Relaxed crystal structures

Sb3AsTe3 (P21/m), relaxed in r2SCAN+rVV10:
{"group": "P2_1/m", "cell": {"a": 8.76, "b": 4.197, "c": 11.948, "beta": 91.88}, "sites": [["Sb", "2e", 0.0933, 0.25, 0.3766], ["Sb", "2e", 0.1096, 0.25, 0.873], ["Sb", "2e", 0.6179, 0.25, 0.3563], ["As", "2e", 0.1078, 0.25, 0.6293], ["Te", "2e", 0.1448, 0.25, 0.1269], ["Te", "2e", 0.6388, 0.25, 0.1184], ["Te", "2e", 0.6088, 0.25, 0.6435]]}

Hg3AsBr3 (P-3m1), relaxed in r2SCAN+rVV10:
{"group": "P-3m1", "cell": {"a": 7.977, "c": 7.542}, "sites": [["Hg", "1a", 0, 0, 0], ["Hg", "2d", "1/3", "2/3", 0.0307], ["Hg", "3f", 0.5, 0, 0.5], ["As", "2d", "1/3", "2/3", 0.3643], ["Br", "6i", 0.1716, 0.8284, 0.8026]]}

Hg3AsBr3 (Pnma), relaxed in r2SCAN+rVV10:
{"group": "Pnma", "cell": {"a": 7.747, "b": 12.978, "c": 8.035}, "sites": [["Hg", "4c", 0.1459, 0.25, 0.1917], ["Hg", "8d", 1.0336, 0.3902, 0.6298], ["As", "4c", 0.9431, 0.25, 0.4363], ["Br", "8d", 0.6805, 0.5186, 0.6834], ["Br", "4c", 0.91, 0.25, 0.9105]]}

Pb3AsI3 (P21/m), relaxed in r2SCAN+rVV10:
{"group": "P2_1/m", "cell": {"a": 9.142, "b": 4.45, "c": 12.736, "beta": 91.68}, "sites": [["Pb", "2e", 0.0913, 0.25, 0.3919], ["Pb", "2e", 0.1236, 0.25, 0.8585], ["Pb", "2e", 0.6577, 0.25, 0.3748], ["As", "2e", 0.1258, 0.25, 0.6253], ["I", "2e", 0.1354, 0.25, 0.1266], ["I", "2e", 0.6207, 0.25, 0.1218], ["I", "2e", 0.6273, 0.25, 0.6317]]}

Cd3AsI3 (Pnma), relaxed in r2SCAN+rVV10:
{"group": "Pnma", "cell": {"a": 8.226, "b": 13.824, "c": 8.283}, "sites": [["Cd", "4c", 0.2194, 0.25, 0.2264], ["Cd", "8d", -0.007, 0.3832, 0.65], ["As", "4c", 0.9862, 0.25, 0.4326], ["I", "8d", 0.7203, 0.5103, 0.7012], ["I", "4c", 0.9652, 0.25, 0.9322]]}
